Relaxed structures: P-3m1 SrMg2As2(0001) on C2/m MnPS3(001)

7 cells of SrMg2As2(0001) on 4 of MnPS3(001), with [1-540] along [1-10]; the film is strained by +3.5% and +3.5% in the plane and −1.9% along its normal. The learned potential PET-MAD placed the film on the substrate, for up to three pairs of terminations. DFT then relaxed up to 6 Å on each side of the interface, with the rest of the substrate held and the rest of the film rigid, and the same atoms of each slab alone.

The interface (42 As, 42 Mg, 24 Mn, 24 P, 72 S and 21 Sr atoms), relaxed in r2SCAN+rVV10:
225
Lattice="6.0274 -10.4383 0 12.0548 0 0 0 0 51.84" pbc="T T F"
S 6.046 -8.742 6.608
S 12.073 -8.742 6.608
S 9.059 -6.915 6.608
S 15.087 -6.915 6.608
S 6.121 -5.219 6.616
S 12.149 -5.219 6.616
S 3.032 -3.523 6.608
S 9.059 -3.523 6.608
S 6.046 -1.696 6.608
S 12.073 -1.696 6.608
S 3.108 0 6.616
S 9.135 0 6.616
P 8.082 -5.219 7.128
P 14.11 -5.219 7.128
P 5.069 0 7.128
P 11.096 0 7.128
Mn 8.08 -8.694 8.225
Mn 14.107 -8.694 8.225
Mn 5.066 -6.963 8.225
Mn 11.093 -6.963 8.225
Mn 5.066 -3.475 8.225
Mn 11.093 -3.475 8.225
Mn 2.052 -1.744 8.225
Mn 8.08 -1.744 8.225
P 8.077 -5.219 9.322
P 14.104 -5.219 9.322
P 5.063 0 9.322
P 11.091 0 9.322
S 10.114 -8.742 9.842
S 16.141 -8.742 9.842
S 7.1 -6.915 9.842
S 13.128 -6.915 9.842
S 4.011 -5.219 9.834
S 10.038 -5.219 9.834
S 7.1 -3.523 9.842
S 13.127 -3.523 9.842
S 4.086 -1.696 9.842
S 10.114 -1.696 9.842
S 0.997 0 9.834
S 7.024 0 9.834
S 8.033 -8.742 13.105
S 14.061 -8.742 13.105
S 5.019 -6.915 13.105
S 11.047 -6.915 13.105
S 8.109 -5.219 13.113
S 14.136 -5.219 13.113
S 5.019 -3.523 13.105
S 11.047 -3.523 13.105
S 2.006 -1.696 13.105
S 8.033 -1.696 13.105
S 5.095 0 13.113
S 11.123 0 13.113
P 4.043 -5.219 13.624
P 10.07 -5.219 13.624
P 1.029 0 13.624
P 7.056 0 13.624
Mn 10.067 -8.694 14.722
Mn 16.095 -8.694 14.722
Mn 7.054 -6.963 14.722
Mn 13.081 -6.963 14.722
Mn 7.054 -3.475 14.722
Mn 13.081 -3.475 14.722
Mn 4.04 -1.744 14.722
Mn 10.067 -1.744 14.722
P 4.037 -5.219 15.819
P 10.065 -5.219 15.819
P 1.023 0 15.819
P 7.051 0 15.819
S 6.074 -8.742 16.339
S 12.101 -8.742 16.339
S 9.088 -6.915 16.339
S 15.115 -6.915 16.339
S 5.998 -5.219 16.331
S 12.026 -5.219 16.331
S 3.06 -3.523 16.339
S 9.088 -3.523 16.339
S 6.074 -1.696 16.339
S 12.101 -1.696 16.339
S 2.985 0 16.331
S 9.012 0 16.331
S 10.033 -8.748 19.535
S 6.998 -6.91 19.528
S 13.045 -6.919 19.58
S 4.044 -5.215 19.586
S 10.097 -5.206 19.553
S 7.003 -3.505 19.59
S 13.043 -3.504 19.583
S 4.01 -1.716 19.587
S 1.052 -0.016 19.579
S 16.039 -8.752 19.651
S 10.012 -1.696 19.662
S 7.086 0 19.682
P 6.019 -5.217 20.071
P 12.061 -5.211 20.075
P 3.026 -0.005 20.07
P 9.044 -0.003 20.221
Mn 9.037 -6.962 21.124
Mn 6.059 -8.685 21.164
Mn 12.027 -8.668 21.192
Mn 15.066 -6.943 21.208
Mn 3.01 -3.475 21.207
Mn 9.032 -3.514 21.197
Mn 6.006 -1.755 21.225
Mn 12.074 -1.75 21.212
P 9.034 -10.422 22.263
P 6.025 -5.232 22.265
P 12.05 -5.223 22.269
P 9.054 0 22.45
S 8.068 -8.71 22.744
S 10.985 -10.391 22.83
S 5.071 -6.94 22.795
S 11.044 -6.908 22.768
S 7.982 -5.253 22.78
S 14.008 -5.228 22.832
S 5.049 -3.534 22.838
S 11.052 -3.545 22.822
S 2.037 -1.678 22.842
S 14.084 -8.71 22.897
S 8.043 -1.728 22.889
S 11.056 -0.006 22.869
Mg 14.379 -8 25.713
Mg 7.521 -2.002 25.717
Mg 11.779 -0.509 25.721
Mg 10.12 -9.483 25.792
Mg 6.64 -6.498 25.821
Mg 10.933 -4.974 25.814
Mg 3.201 -3.506 25.76
As 7.503 -8.987 26.373
As 11.816 -7.48 26.383
As 4.047 -5.992 26.359
As 8.361 -4.487 26.396
As 12.671 -2.997 26.358
As 4.929 -1.531 26.372
As 9.217 -0.023 26.388
Sr 12.678 -9.973 28.309
Sr 4.906 -8.483 28.305
Sr 9.229 -6.99 28.315
Sr 13.537 -5.497 28.302
Sr 5.78 -3.993 28.306
Sr 10.084 -2.498 28.31
Sr 2.33 -1.025 28.3
As 10.085 -9.472 30.196
As 14.391 -7.979 30.201
As 6.641 -6.488 30.194
As 10.948 -4.997 30.195
As 3.197 -3.506 30.198
As 7.503 -2.014 30.202
As 11.808 -0.523 30.2
Mg 7.502 -8.973 30.977
Mg 11.807 -7.482 30.977
Mg 4.058 -5.991 30.977
Mg 8.363 -4.5 30.977
Mg 12.669 -3.009 30.977
Mg 4.919 -1.517 30.977
Mg 9.224 -0.026 30.977
Mg 10.086 -9.473 32.874
Mg 14.391 -7.982 32.874
Mg 6.642 -6.491 32.874
Mg 10.947 -5 32.874
Mg 3.197 -3.509 32.874
Mg 7.503 -2.018 32.874
Mg 11.808 -0.526 32.874
As 7.502 -8.975 33.659
As 11.808 -7.484 33.659
As 4.058 -5.992 33.659
As 8.363 -4.501 33.659
As 12.669 -3.01 33.659
As 4.919 -1.519 33.659
As 9.224 -0.028 33.659
Sr 12.669 -9.97 35.551
Sr 4.92 -8.479 35.551
Sr 9.225 -6.988 35.551
Sr 13.53 -5.497 35.551
Sr 5.781 -4.006 35.551
Sr 10.086 -2.514 35.551
Sr 2.337 -1.023 35.551
As 10.086 -9.471 37.443
As 14.391 -7.979 37.443
As 6.641 -6.488 37.443
As 10.947 -4.997 37.443
As 3.197 -3.506 37.443
As 7.503 -2.015 37.443
As 11.808 -0.523 37.443
Mg 7.502 -8.973 38.226
Mg 11.807 -7.482 38.226
Mg 4.058 -5.991 38.226
Mg 8.363 -4.5 38.226
Mg 12.669 -3.009 38.226
Mg 4.919 -1.517 38.226
Mg 9.224 -0.026 38.226
Mg 10.086 -9.473 40.123
Mg 14.391 -7.982 40.123
Mg 6.642 -6.491 40.123
Mg 10.947 -5 40.123
Mg 3.197 -3.509 40.123
Mg 7.503 -2.018 40.123
Mg 11.808 -0.526 40.123
As 7.502 -8.975 40.907
As 11.808 -7.484 40.907
As 4.058 -5.992 40.907
As 8.363 -4.501 40.907
As 12.669 -3.01 40.907
As 4.919 -1.519 40.907
As 9.224 -0.028 40.907
Sr 12.67 -9.969 42.775
Sr 4.921 -8.478 42.775
Sr 9.226 -6.987 42.775
Sr 13.531 -5.496 42.775
Sr 5.782 -4.005 42.775
Sr 10.087 -2.513 42.775
Sr 2.338 -1.022 42.775
As 10.085 -9.472 44.739
As 14.391 -7.981 44.739
As 6.641 -6.49 44.739
As 10.947 -4.999 44.739
As 3.197 -3.507 44.739
As 7.502 -2.016 44.739
As 11.808 -0.525 44.739
Mg 7.503 -8.973 45.267
Mg 11.808 -7.481 45.267
Mg 4.058 -5.99 45.267
Mg 8.364 -4.499 45.267
Mg 12.669 -3.008 45.267
Mg 4.919 -1.517 45.267
Mg 9.225 -0.025 45.267

The strained slab of P-3m1 SrMg2As2(0001) alone (42 As, 42 Mg and 21 Sr atoms), relaxed in r2SCAN+rVV10:
105
Lattice="6.0274 -10.4383 0 12.0548 0 0 0 0 33.6" pbc="T T F"
Mg 10.084 -9.47 7.08
Mg 14.389 -7.979 7.08
Mg 6.64 -6.488 7.08
Mg 10.945 -4.997 7.08
Mg 3.195 -3.505 7.08
Mg 7.501 -2.014 7.08
Mg 11.806 -0.523 7.08
As 7.502 -8.974 7.613
As 11.807 -7.483 7.613
As 4.057 -5.992 7.613
As 8.363 -4.5 7.613
As 12.668 -3.009 7.613
As 4.918 -1.518 7.613
As 9.224 -0.027 7.613
Sr 12.671 -9.968 9.575
Sr 4.921 -8.477 9.575
Sr 9.226 -6.986 9.575
Sr 13.532 -5.495 9.575
Sr 5.782 -4.003 9.575
Sr 10.087 -2.512 9.575
Sr 2.338 -1.021 9.575
As 10.09 -9.473 11.443
As 14.395 -7.982 11.443
As 6.646 -6.491 11.443
As 10.951 -5 11.443
As 3.201 -3.509 11.443
As 7.506 -2.018 11.443
As 11.812 -0.526 11.443
Mg 7.507 -8.975 12.231
Mg 11.813 -7.484 12.231
Mg 4.063 -5.992 12.231
Mg 8.368 -4.501 12.231
Mg 12.674 -3.01 12.231
Mg 4.924 -1.519 12.231
Mg 9.229 -0.028 12.231
Mg 10.091 -9.475 14.127
Mg 14.396 -7.984 14.127
Mg 6.647 -6.492 14.127
Mg 10.952 -5.001 14.127
Mg 3.202 -3.51 14.127
Mg 7.508 -2.019 14.127
Mg 11.813 -0.528 14.127
As 7.507 -8.976 14.912
As 11.813 -7.485 14.912
As 4.063 -5.994 14.912
As 8.368 -4.502 14.912
As 12.674 -3.011 14.912
As 4.924 -1.52 14.912
As 9.229 -0.029 14.912
Sr 12.674 -9.972 16.805
Sr 4.925 -8.48 16.805
Sr 9.23 -6.989 16.805
Sr 13.536 -5.498 16.805
Sr 5.786 -4.007 16.805
Sr 10.091 -2.516 16.805
Sr 2.342 -1.024 16.805
As 10.091 -9.472 18.696
As 14.396 -7.981 18.696
As 6.647 -6.489 18.696
As 10.952 -4.998 18.696
As 3.202 -3.507 18.696
As 7.508 -2.016 18.696
As 11.813 -0.525 18.696
Mg 7.507 -8.975 19.479
Mg 11.813 -7.484 19.479
Mg 4.063 -5.992 19.479
Mg 8.368 -4.501 19.479
Mg 12.674 -3.01 19.479
Mg 4.924 -1.519 19.479
Mg 9.229 -0.028 19.479
Mg 10.091 -9.475 21.376
Mg 14.396 -7.984 21.376
Mg 6.647 -6.492 21.376
Mg 10.952 -5.001 21.376
Mg 3.202 -3.51 21.376
Mg 7.508 -2.019 21.376
Mg 11.813 -0.528 21.376
As 7.507 -8.976 22.16
As 11.813 -7.485 22.16
As 4.063 -5.994 22.16
As 8.368 -4.502 22.16
As 12.674 -3.011 22.16
As 4.924 -1.52 22.16
As 9.229 -0.029 22.16
Sr 12.675 -9.971 24.028
Sr 4.926 -8.479 24.028
Sr 9.231 -6.988 24.028
Sr 13.536 -5.497 24.028
Sr 5.787 -4.006 24.028
Sr 10.092 -2.515 24.028
Sr 2.343 -1.023 24.028
As 10.091 -9.473 25.992
As 14.396 -7.982 25.992
As 6.646 -6.491 25.992
As 10.952 -5 25.992
As 3.202 -3.509 25.992
As 7.507 -2.018 25.992
As 11.813 -0.526 25.992
Mg 7.508 -8.974 26.52
Mg 11.813 -7.483 26.52
Mg 4.064 -5.991 26.52
Mg 8.369 -4.5 26.52
Mg 12.674 -3.009 26.52
Mg 4.925 -1.518 26.52
Mg 9.23 -0.027 26.52
